Relaxed structures: amorphous Si0.7P0.3O1.84N0.2 on GaN

The learned potential PET-MAD made the insulator by melting and quenching. DFT then relaxed each cell, the stacks only partly.

A periodic stack with two interfaces, and hydrogen caps where the channel is cut (Ga120H18N130O80P12Si28), relaxed in r2SCAN:
388
Lattice="9.5674 5.5237 0 -9.5674 5.5237 0 0 0 47.4392" pbc="T T T"
Ga 3.154 5.562 0.03
Ga 1.622 8.287 0.024
Ga -1.489 2.755 0.106
Ga 9.399 5.525 0.06
Ga -1.537 8.267 0.05
N 3.257 1.882 0.516
N 4.83 4.688 0.546
N -3.191 7.349 0.488
N -3.132 1.839 0.566
N -4.854 4.58 0.575
N 1.557 4.58 0.617
N 0.051 7.338 0.631
N 1.515 10.136 0.575
N 0.07 1.779 0.749
N -1.661 4.614 0.67
N 3.185 7.4 0.702
N -1.629 10.021 0.825
Ga -4.795 4.598 2.549
Ga 4.798 4.613 2.538
Ga -6.361 7.373 2.526
Ga -3.196 7.363 2.531
Ga 0.017 1.833 2.647
Ga -1.609 4.61 2.599
Ga 1.585 4.597 2.577
Ga 0.011 7.362 2.596
Ga 3.189 7.373 2.616
Ga 6.382 7.359 2.561
Ga 1.58 10.13 2.567
Ga -1.603 10.117 2.682
N 0 0 3.237
N -4.784 2.762 3.237
N -1.595 2.762 3.237
N 1.595 2.762 3.237
N 4.784 2.762 3.237
N -6.378 5.524 3.237
N -3.189 5.524 3.237
N 0 5.524 3.237
N 3.189 5.524 3.237
N 6.378 5.524 3.237
N -1.595 8.286 3.237
N 1.595 8.286 3.237
Ga 0 0 5.194
Ga -4.784 2.762 5.194
Ga -1.595 2.762 5.194
Ga 1.595 2.762 5.194
Ga 4.784 2.762 5.194
Ga -6.378 5.524 5.194
Ga -3.189 5.524 5.194
Ga 0 5.524 5.194
Ga 3.189 5.524 5.194
Ga 6.378 5.524 5.194
Ga -1.595 8.286 5.194
Ga 1.595 8.286 5.194
N -3.189 1.841 5.834
N 0 1.841 5.834
N 3.189 1.841 5.834
N -7.973 4.603 5.834
N -4.784 4.603 5.834
N -1.595 4.603 5.834
N 1.595 4.603 5.834
N 4.784 4.603 5.834
N 7.973 4.603 5.834
N -3.189 7.365 5.834
N 0 7.365 5.834
N 3.189 7.365 5.834
Ga -3.189 1.841 7.791
Ga 0 1.841 7.791
Ga 3.189 1.841 7.791
Ga -7.973 4.603 7.791
Ga -4.784 4.603 7.791
Ga -1.595 4.603 7.791
Ga 1.595 4.603 7.791
Ga 4.784 4.603 7.791
Ga 7.973 4.603 7.791
Ga -3.189 7.365 7.791
Ga 0 7.365 7.791
Ga 3.189 7.365 7.791
N 0 0 8.432
N -4.784 2.762 8.432
N -1.595 2.762 8.432
N 1.595 2.762 8.432
N 4.784 2.762 8.432
N -6.378 5.524 8.432
N -3.189 5.524 8.432
N 0 5.524 8.432
N 3.189 5.524 8.432
N 6.378 5.524 8.432
N -1.595 8.286 8.432
N 1.595 8.286 8.432
Ga 0 0 10.389
Ga -4.784 2.762 10.389
Ga -1.595 2.762 10.389
Ga 1.595 2.762 10.389
Ga 4.784 2.762 10.389
Ga -6.378 5.524 10.389
Ga -3.189 5.524 10.389
Ga 0 5.524 10.389
Ga 3.189 5.524 10.389
Ga 6.378 5.524 10.389
Ga -1.595 8.286 10.389
Ga 1.595 8.286 10.389
N -3.189 1.841 11.029
N 0 1.841 11.029
N 3.189 1.841 11.029
N -7.973 4.603 11.029
N -4.784 4.603 11.029
N -1.595 4.603 11.029
N 1.595 4.603 11.029
N 4.784 4.603 11.029
N 7.973 4.603 11.029
N -3.189 7.365 11.029
N 0 7.365 11.029
N 3.189 7.365 11.029
H -3.189 1.841 12.049
H 0 1.841 12.049
H 3.189 1.841 12.049
H -7.973 4.603 12.049
H -1.595 4.603 12.049
H 4.784 4.603 12.049
H -3.189 7.365 12.049
H 0 7.365 12.049
H 3.189 7.365 12.049
H -3.189 1.841 16.009
H 0 1.841 16.009
H 3.189 1.841 16.009
H -7.973 4.603 16.009
H -1.595 4.603 16.009
H 4.784 4.603 16.009
H -3.189 7.365 16.009
H 0 7.365 16.009
H 3.189 7.365 16.009
N -3.189 1.841 17.029
N 0 1.841 17.029
N 3.189 1.841 17.029
N -7.973 4.603 17.029
N -4.784 4.603 17.029
N -1.595 4.603 17.029
N 1.595 4.603 17.029
N 4.784 4.603 17.029
N 7.973 4.603 17.029
N -3.189 7.365 17.029
N 0 7.365 17.029
N 3.189 7.365 17.029
Ga 0 0 17.669
Ga -4.784 2.762 17.669
Ga -1.595 2.762 17.669
Ga 1.595 2.762 17.669
Ga 4.784 2.762 17.669
Ga -6.378 5.524 17.669
Ga -3.189 5.524 17.669
Ga 0 5.524 17.669
Ga 3.189 5.524 17.669
Ga 6.378 5.524 17.669
Ga -1.595 8.286 17.669
Ga 1.595 8.286 17.669
N 0 0 19.626
N -4.784 2.762 19.626
N -1.595 2.762 19.626
N 1.595 2.762 19.626
N 4.784 2.762 19.626
N -6.378 5.524 19.626
N -3.189 5.524 19.626
N 0 5.524 19.626
N 3.189 5.524 19.626
N 6.378 5.524 19.626
N -1.595 8.286 19.626
N 1.595 8.286 19.626
Ga -3.189 1.841 20.266
Ga 0 1.841 20.266
Ga 3.189 1.841 20.266
Ga -7.973 4.603 20.266
Ga -4.784 4.603 20.266
Ga -1.595 4.603 20.266
Ga 1.595 4.603 20.266
Ga 4.784 4.603 20.266
Ga 7.973 4.603 20.266
Ga -3.189 7.365 20.266
Ga 0 7.365 20.266
Ga 3.189 7.365 20.266
N -3.189 1.841 22.223
N 0 1.841 22.223
N 3.189 1.841 22.223
N -7.973 4.603 22.223
N -4.784 4.603 22.223
N -1.595 4.603 22.223
N 1.595 4.603 22.223
N 4.784 4.603 22.223
N 7.973 4.603 22.223
N -3.189 7.365 22.223
N 0 7.365 22.223
N 3.189 7.365 22.223
Ga 0 0 22.863
Ga -4.784 2.762 22.863
Ga -1.595 2.762 22.863
Ga 1.595 2.762 22.863
Ga 4.784 2.762 22.863
Ga -6.378 5.524 22.863
Ga -3.189 5.524 22.863
Ga 0 5.524 22.863
Ga 3.189 5.524 22.863
Ga 6.378 5.524 22.863
Ga -1.595 8.286 22.863
Ga 1.595 8.286 22.863
N 0 0 24.82
N -4.784 2.762 24.82
N -1.595 2.762 24.82
N 1.595 2.762 24.82
N 4.784 2.762 24.82
N -6.378 5.524 24.82
N -3.189 5.524 24.82
N 0 5.524 24.82
N 3.189 5.524 24.82
N 6.378 5.524 24.82
N -1.595 8.286 24.82
N 1.595 8.286 24.82
Ga -3.191 1.853 25.45
Ga 4.773 4.61 25.449
Ga -1.586 10.12 25.416
Ga -0.01 1.826 25.457
Ga -7.966 4.613 25.511
Ga -4.782 4.609 25.479
Ga -1.577 4.605 25.476
Ga 1.609 4.593 25.501
Ga -6.373 7.354 25.465
Ga -3.203 7.376 25.462
Ga -0.004 7.386 25.496
Ga 3.18 7.366 25.51
N -1.601 10.11 27.305
N -0.051 1.79 27.394
N -3.192 1.887 27.416
N -4.732 4.611 27.439
N 4.766 4.672 27.388
N -6.367 7.341 27.397
N -3.272 7.398 27.398
N -7.934 4.648 27.47
N -1.503 4.615 27.456
N 1.651 4.552 27.507
N -0.028 7.436 27.469
N 3.174 7.383 27.513
Ga 6.403 5.534 27.879
Ga 1.588 2.649 28.025
Ga -1.581 2.76 28.013
Ga -3.137 5.559 28.029
Ga -4.777 2.797 28.067
Ga 4.71 2.843 28.054
Ga -6.313 5.539 28.147
Ga 0.099 5.602 28.088
Ga -1.687 8.318 28.063
Ga -0.037 10.984 28.099
Ga 3.226 5.553 28.195
Ga 1.587 8.333 28.202
O 1.269 1.882 29.684
O 3.974 3.429 29.674
O 6.624 5.449 29.69
O -2.542 5.795 29.735
O 1.082 6.173 29.651
O -5.803 5.597 29.925
N -2.258 8.489 29.925
N -0.431 10.327 29.883
O -1.625 2.574 29.98
O -4.593 2.93 29.959
O 1.817 8.824 29.969
O 3.822 6.255 30.275
P 7.609 4.517 30.428
O -0.249 4.469 30.737
Si -2.65 7.038 30.736
P 4.575 7.365 30.938
Si 0.788 9.64 30.882
P -0.883 3.161 31.128
Si 1.081 5.43 31.065
Si 1.444 1.453 31.206
Si 3.502 3.419 31.203
O 2.194 4.352 31.371
Si -5.496 6.16 31.386
O -4.103 6.979 31.447
O -8.163 5.425 31.641
O 5.869 6.958 31.718
N 2.963 1.901 31.804
O 0.082 2.232 31.895
N 7.52 4.764 31.984
O -1.622 6.806 31.96
O 0.275 8.725 32.137
O 4.587 4.019 32.234
O 3.789 7.989 32.194
O -1.9 3.664 32.283
O 0.819 6.227 32.452
O -5.408 5.021 32.591
Si 6.708 5.956 32.71
Si -0.328 7.359 32.708
Si -5.357 3.602 33.295
O -1.969 1.574 33.614
P -2.278 3.057 33.668
Si 5.153 4.013 33.712
O -3.761 3.371 33.866
O -3.278 8.414 33.924
O 5.771 5.489 33.95
O -0.811 7.45 34.285
O -1.393 3.696 34.748
O 3.339 8.907 34.673
O 4.028 3.845 34.859
Si -2.174 7.956 34.989
O -5.092 5.327 35.701
O -3.007 6.88 35.919
Si -6.193 4.208 36.087
O -1.799 9.12 36.057
Si -1.128 3.591 36.422
Si 4.077 3.746 36.456
O -7.56 5.003 36.493
Si -4.44 6.512 36.544
O -0.926 2.02 36.74
O 0.297 4.388 36.736
O -5.524 7.683 36.81
O 2.768 4.62 36.898
N -2.485 4.217 37.088
O 5.441 4.269 37.163
Si -2.542 9.487 37.448
O -5.816 3.37 37.477
O 1.259 6.48 37.649
P 1.448 4.899 37.694
Si -8.135 4.984 38.012
O 7.668 5.322 37.983
Si -1.046 1.16 38.13
O -4.224 5.88 38.062
O 0.679 9.075 38.167
P -3.127 4.8 38.333
O 0.496 0.69 38.399
O -2.342 8.241 38.499
Si 1.074 7.646 38.801
N 1.476 4.35 39.1
O -6.807 4.942 39.052
N -1.866 2.16 39.236
P -5.958 3.623 39.187
N -4.094 3.645 39.218
O -2.132 5.562 39.266
O 2.619 7.918 39.408
P -3.364 2.172 39.505
Si -1.849 7.178 39.624
O -0.206 7.256 39.745
O 5.224 6.71 39.944
Si 2.077 4.026 40.589
O 2.788 2.497 40.844
O -2.778 7.381 40.917
O -5.833 3.781 40.96
O 0.918 0.719 41.306
O 3.006 5.14 41.274
O 0.765 3.376 41.459
P 1.513 1.991 41.672
O -5.062 5.991 41.823
Si -3.683 6.925 42.195
P -5.559 4.565 42.258
Si 3.605 5.542 42.787
O -4.163 8.193 42.992
O -4.43 3.986 43.132
O -6.848 4.577 43.1
O 5.183 5.186 43.123
O -2.797 5.97 43.102
O 1.894 1.983 43.246
N 3.145 7.015 43.29
O 3.057 4.129 43.589
O -2.12 9.735 43.849
Si 5.795 3.931 43.957
O 0.647 4.026 43.964
O -1.957 3.791 44.055
Si -3.238 4.75 44.084
P 1.966 3.284 44.179
O 0.336 10.17 44.291
Si -7.621 4.456 44.615
Si 3.237 7.241 44.919
Si -0.656 4.137 44.96
P -1.082 9.947 45.003
O 2.081 8.502 45.365
O 5.423 3.597 45.49
O -3.681 5.226 45.526
O 2.242 2.848 45.578
O -6.945 5.538 45.553
O 4.6 7.844 45.599
O -0.613 5.572 45.661
O -0.96 8.586 45.722
O 2.693 5.96 45.762
N 8.132 5.649 45.941
O -0.485 2.951 46.007
Ga 4.863 2.893 47.23
Ga -3.25 5.472 47.343
Ga 6.571 5.516 47.34
Ga 1.568 2.751 47.402
Ga -6.441 5.541 47.354
Ga -0.05 5.517 47.43
Ga 4.786 8.237 47.382

A periodic stack with two interfaces, and hydrogen caps where the channel is cut (Ga120H18N130O80P12Si28), relaxed in r2SCAN:
388
Lattice="9.5674 5.5237 0 -9.5674 5.5237 0 0 0 47.5619" pbc="T T T"
Ga -0.001 0.029 0.043
Ga 0.007 5.56 0.034
Ga 1.611 2.838 0.147
Ga 6.417 5.538 0.113
Ga -3.195 5.568 0.13
Ga 1.629 8.328 0.234
N -6.368 7.344 0.533
N -3.097 1.85 0.642
N 0.028 1.877 0.638
N -1.575 4.644 0.65
N 0.011 7.401 0.609
N 3.219 7.381 0.58
N -7.97 4.64 0.665
N -4.748 4.571 0.684
N 4.813 4.618 0.655
N 7.993 4.623 0.718
N 1.599 4.669 0.671
N -3.171 7.417 0.657
Ga -3.176 1.849 2.584
Ga -0.009 1.846 2.601
Ga -7.974 4.621 2.628
Ga -4.78 4.589 2.601
Ga -1.594 4.598 2.6
Ga 1.596 4.621 2.616
Ga 4.786 4.606 2.598
Ga 7.972 4.605 2.629
Ga -6.37 7.355 2.577
Ga -3.187 7.377 2.605
Ga -0.01 7.366 2.612
Ga 3.211 7.359 2.582
N 0 0 3.237
N -4.784 2.762 3.237
N -1.595 2.762 3.237
N 1.595 2.762 3.237
N 4.784 2.762 3.237
N -6.378 5.524 3.237
N -3.189 5.524 3.237
N 0 5.524 3.237
N 3.189 5.524 3.237
N 6.378 5.524 3.237
N -1.595 8.286 3.237
N 1.595 8.286 3.237
Ga 0 0 5.194
Ga -4.784 2.762 5.194
Ga -1.595 2.762 5.194
Ga 1.595 2.762 5.194
Ga 4.784 2.762 5.194
Ga -6.378 5.524 5.194
Ga -3.189 5.524 5.194
Ga 0 5.524 5.194
Ga 3.189 5.524 5.194
Ga 6.378 5.524 5.194
Ga -1.595 8.286 5.194
Ga 1.595 8.286 5.194
N -3.189 1.841 5.835
N 0 1.841 5.835
N 3.189 1.841 5.835
N -7.973 4.603 5.835
N -4.784 4.603 5.835
N -1.595 4.603 5.835
N 1.595 4.603 5.835
N 4.784 4.603 5.835
N 7.973 4.603 5.835
N -3.189 7.365 5.835
N 0 7.365 5.835
N 3.189 7.365 5.835
Ga -3.189 1.841 7.792
Ga 0 1.841 7.792
Ga 3.189 1.841 7.792
Ga -7.973 4.603 7.792
Ga -4.784 4.603 7.792
Ga -1.595 4.603 7.792
Ga 1.595 4.603 7.792
Ga 4.784 4.603 7.792
Ga 7.973 4.603 7.792
Ga -3.189 7.365 7.792
Ga 0 7.365 7.792
Ga 3.189 7.365 7.792
N 0 0 8.432
N -4.784 2.762 8.432
N -1.595 2.762 8.432
N 1.595 2.762 8.432
N 4.784 2.762 8.432
N -6.378 5.524 8.432
N -3.189 5.524 8.432
N 0 5.524 8.432
N 3.189 5.524 8.432
N 6.378 5.524 8.432
N -1.595 8.286 8.432
N 1.595 8.286 8.432
Ga 0 0 10.389
Ga -4.784 2.762 10.389
Ga -1.595 2.762 10.389
Ga 1.595 2.762 10.389
Ga 4.784 2.762 10.389
Ga -6.378 5.524 10.389
Ga -3.189 5.524 10.389
Ga 0 5.524 10.389
Ga 3.189 5.524 10.389
Ga 6.378 5.524 10.389
Ga -1.595 8.286 10.389
Ga 1.595 8.286 10.389
N -3.189 1.841 11.029
N 0 1.841 11.029
N 3.189 1.841 11.029
N -7.973 4.603 11.029
N -4.784 4.603 11.029
N -1.595 4.603 11.029
N 1.595 4.603 11.029
N 4.784 4.603 11.029
N 7.973 4.603 11.029
N -3.189 7.365 11.029
N 0 7.365 11.029
N 3.189 7.365 11.029
H -3.189 1.841 12.049
H 0 1.841 12.049
H 3.189 1.841 12.049
H -7.973 4.603 12.049
H -1.595 4.603 12.049
H 4.784 4.603 12.049
H -3.189 7.365 12.049
H 0 7.365 12.049
H 3.189 7.365 12.049
H -3.189 1.841 16.009
H 0 1.841 16.009
H 3.189 1.841 16.009
H -7.973 4.603 16.009
H -1.595 4.603 16.009
H 4.784 4.603 16.009
H -3.189 7.365 16.009
H 0 7.365 16.009
H 3.189 7.365 16.009
N -3.189 1.841 17.029
N 0 1.841 17.029
N 3.189 1.841 17.029
N -7.973 4.603 17.029
N -4.784 4.603 17.029
N -1.595 4.603 17.029
N 1.595 4.603 17.029
N 4.784 4.603 17.029
N 7.973 4.603 17.029
N -3.189 7.365 17.029
N 0 7.365 17.029
N 3.189 7.365 17.029
Ga 0 0 17.669
Ga -4.784 2.762 17.669
Ga -1.595 2.762 17.669
Ga 1.595 2.762 17.669
Ga 4.784 2.762 17.669
Ga -6.378 5.524 17.669
Ga -3.189 5.524 17.669
Ga 0 5.524 17.669
Ga 3.189 5.524 17.669
Ga 6.378 5.524 17.669
Ga -1.595 8.286 17.669
Ga 1.595 8.286 17.669
N 0 0 19.626
N -4.784 2.762 19.626
N -1.595 2.762 19.626
N 1.595 2.762 19.626
N 4.784 2.762 19.626
N -6.378 5.524 19.626
N -3.189 5.524 19.626
N 0 5.524 19.626
N 3.189 5.524 19.626
N 6.378 5.524 19.626
N -1.595 8.286 19.626
N 1.595 8.286 19.626
Ga -3.189 1.841 20.266
Ga 0 1.841 20.266
Ga 3.189 1.841 20.266
Ga -7.973 4.603 20.266
Ga -4.784 4.603 20.266
Ga -1.595 4.603 20.266
Ga 1.595 4.603 20.266
Ga 4.784 4.603 20.266
Ga 7.973 4.603 20.266
Ga -3.189 7.365 20.266
Ga 0 7.365 20.266
Ga 3.189 7.365 20.266
N -3.189 1.841 22.223
N 0 1.841 22.223
N 3.189 1.841 22.223
N -7.973 4.603 22.223
N -4.784 4.603 22.223
N -1.595 4.603 22.223
N 1.595 4.603 22.223
N 4.784 4.603 22.223
N 7.973 4.603 22.223
N -3.189 7.365 22.223
N 0 7.365 22.223
N 3.189 7.365 22.223
Ga 0 0 22.863
Ga -4.784 2.762 22.863
Ga -1.595 2.762 22.863
Ga 1.595 2.762 22.863
Ga 4.784 2.762 22.863
Ga -6.378 5.524 22.863
Ga -3.189 5.524 22.863
Ga 0 5.524 22.863
Ga 3.189 5.524 22.863
Ga 6.378 5.524 22.863
Ga -1.595 8.286 22.863
Ga 1.595 8.286 22.863
N 0 0 24.82
N -4.784 2.762 24.82
N -1.595 2.762 24.82
N 1.595 2.762 24.82
N 4.784 2.762 24.82
N -6.378 5.524 24.82
N -3.189 5.524 24.82
N 0 5.524 24.82
N 3.189 5.524 24.82
N 6.378 5.524 24.82
N -1.595 8.286 24.82
N 1.595 8.286 24.82
Ga -4.771 4.604 25.389
Ga 4.804 4.597 25.447
Ga -3.191 7.358 25.446
Ga 0.003 1.834 25.461
Ga 3.186 1.858 25.478
Ga -1.597 4.593 25.452
Ga 1.577 4.581 25.468
Ga 7.969 4.614 25.468
Ga -0.003 7.367 25.477
Ga 3.177 7.382 25.465
Ga 6.374 7.357 25.506
Ga 1.579 10.122 25.45
N -4.785 4.599 27.29
N 0.013 1.796 27.376
N -1.59 4.557 27.379
N 4.778 4.588 27.398
N 7.96 4.629 27.397
N -3.21 7.326 27.355
N -0.009 7.353 27.427
N 1.585 10.119 27.437
N 3.169 1.834 27.488
N 1.576 4.536 27.495
N 3.12 7.358 27.481
N 6.325 7.352 27.486
Ga -6.354 5.485 27.799
Ga 3.18 5.49 27.788
Ga -1.588 2.726 28.038
Ga -3.187 5.5 27.994
Ga -0.045 5.512 28.025
Ga -1.631 8.276 27.991
Ga -0.032 11.027 28.048
Ga -4.833 2.796 28.058
Ga -4.767 8.251 28.087
Ga 1.541 2.675 28.223
Ga 6.367 5.51 28.182
Ga 1.528 8.3 28.184
O -5.306 3.398 29.702
O -3.27 5.173 29.744
O -1.919 8.501 29.727
O -1.299 2.288 29.764
O -0.128 5.372 29.825
O -4.612 8.367 29.872
O 1.12 8.64 29.918
O 1.306 2.29 30.016
O 6.217 5.166 29.962
O -9.532 5.519 30.04
Si -3.267 9.112 30.404
Si -0.073 1.637 30.587
Si -4.206 4.181 30.607
Si 0.652 9.722 30.994
O -3.255 3.036 31.244
P -0.217 5.597 31.326
O -1.156 6.789 31.581
O -4.976 5.07 31.685
O -1.004 4.407 31.932
O -7.801 4.926 31.891
N 1.22 5.786 31.901
O -3 8.757 31.981
Si -1.918 3.051 32.127
O -0.462 9.248 32.061
N -0.702 1.786 32.193
Si -1.567 8.133 32.435
O -5.569 7.437 32.744
O 3.093 4.267 32.841
Si -5.071 5.921 33.033
P 2.073 5.407 33.142
O -2.588 3.187 33.602
Si -7.663 4.763 33.562
O 3.006 6.551 33.592
O -3.617 5.936 33.714
Si 3.58 3.024 33.815
Si -0.431 1.304 33.873
O -6.194 5.31 33.993
O -1.642 7.632 33.97
N 1.745 8.716 33.983
O -8.742 5.878 34.071
O 1.184 4.939 34.327
O 7.812 6.017 34.371
O 2.304 2.661 34.746
P 2.594 7.7 34.745
O 4.764 3.378 34.819
Si -2.525 6.505 34.758
N -0.369 2.758 34.885
O 4.242 8.267 34.891
Si -1.875 3.605 34.979
O -1.628 5.201 35.172
Si 1.084 3.575 35.269
O 5.603 6.325 35.721
Si 7.119 5.626 35.77
O 6.895 4.079 35.984
O 2.269 6.947 35.95
O -3.279 7.131 36.04
P 5.173 7.786 36.017
N -2.995 3.113 36.221
Si -3.937 8.618 36.174
O 1.396 9.592 36.703
O 1.177 4.029 36.807
O 7.955 6.173 37.007
O 4.39 7.88 37.322
O 4.728 3.334 37.485
Si -2.442 3.314 37.898
P 0.973 9.956 38.039
O -2.783 4.901 38.124
O 0.749 0.483 38.175
N -0.816 2.83 38.175
Si -0.767 1.111 38.304
Si 0.626 3.753 38.305
O -0.341 9.301 38.579
N 4.726 5.583 38.746
Si 4.837 7.186 38.794
O -3.237 2.325 38.868
P 5.072 4.055 38.948
O 0.258 5.144 39.08
N -2.97 9.271 39.117
O 1.646 2.949 39.224
O 2.007 9.606 39.169
P -2.978 5.594 39.541
O 8.215 5.929 39.634
O -1.812 6.7 39.617
Si -1.54 9.809 39.634
O -4.339 5.934 39.88
O 4.008 8.036 39.885
N 4.186 3.412 40.07
Si -0.772 5.564 40.229
Si 2.851 8.988 40.385
Si 2.662 3.05 40.505
O -2.104 4.575 40.456
O -1.073 9.285 41.116
O -6.311 4.689 41.328
O 2.427 1.687 41.354
O 1.94 7.988 41.357
O 1.982 4.218 41.481
O -0.103 5.799 41.658
Si -7.202 5.818 42.088
O -8.752 5.291 42.164
Si 1.116 5.083 42.445
Si -0.328 9.72 42.447
P 1.835 7.873 42.923
O 1.844 6.327 43.21
O 0.363 8.379 43.169
O -6.633 5.788 43.617
O -1.396 10.222 43.564
O 0.435 4.185 43.682
O 3.078 3.115 43.83
N 2.892 8.527 43.805
O 6.028 7.112 43.856
O -4.397 4.457 44.028
O -1.916 4.461 44.244
Si -6.086 4.445 44.321
O 4.682 4.996 44.256
P 5.49 6.205 44.846
P 3.803 3.789 44.892
P -0.462 4.341 44.903
P -3.284 4.528 45.046
Si -1.4 10.152 45.16
O 4.829 2.96 45.71
O 6.712 5.445 45.701
O -0.141 5.597 45.707
O -0.447 3.122 45.824
O 9.369 5.477 45.804
O -3.28 5.83 45.835
O -1.535 8.675 45.768
O 2.852 4.471 45.946
O -6.209 4.553 45.938
O -3.264 3.37 46.059
O 4.653 6.716 46.063
Ga -4.668 2.734 47.402
Ga -1.552 2.838 47.473
Ga 4.82 2.789 47.539
Ga -6.328 5.44 47.531
Ga 3.267 5.526 47.451
Ga -1.594 8.339 47.547
